Relaxed crystal structures

Rh2Pt3 (I4/mmm), relaxed in r2SCAN:
{"group": "I4/mmm", "cell": {"a": 2.744, "c": 19.56}, "sites": [["Rh", "4e", 0, 0, 0.4009], ["Pt", "2a", 0, 0, 0], ["Pt", "4e", 0, 0, 0.1976]]}

Pt3Te2 (Cmcm), relaxed in r2SCAN:
{"group": "Cmcm", "cell": {"a": 4.012, "b": 13.146, "c": 7.696}, "sites": [["Pt", "4c", 0, 0.4518, 0.25], ["Pt", "8f", 0, 0.3505, 0.5734], ["Te", "4c", 0, 0.252, 0.25], ["Te", "4a", 0, 0, 0]]}

Pt3Sn2 (P63/mmc), relaxed in r2SCAN:
{"group": "P6_3/mmc", "cell": {"a": 5.596, "c": 14.324}, "sites": [["Pt", "12k", 0.1655, 0.331, 0.0971], ["Sn", "2b", 0, 0, 0.25], ["Sn", "2c", "1/3", "2/3", 0.25], ["Sn", "4f", "1/3", "2/3", 0.5669]]}

V2Pt3 (Immm), relaxed in r2SCAN:
{"group": "Immm", "cell": {"a": 2.732, "b": 3.813, "c": 13.958}, "sites": [["Pt", "2a", 0, 0, 0], ["Pt", "4i", 0, 0, 0.1948], ["V", "4i", 0, 0, 0.3959]]}

Ba2Pt3 (R-3m), relaxed in r2SCAN:
{"group": "R-3m", "cell": {"a": 5.452, "c": 14.836}, "sites": [["Ba", "6c", 0, 0, 0.3825], ["Pt", "9d", 0.5, 0, 0.5]]}
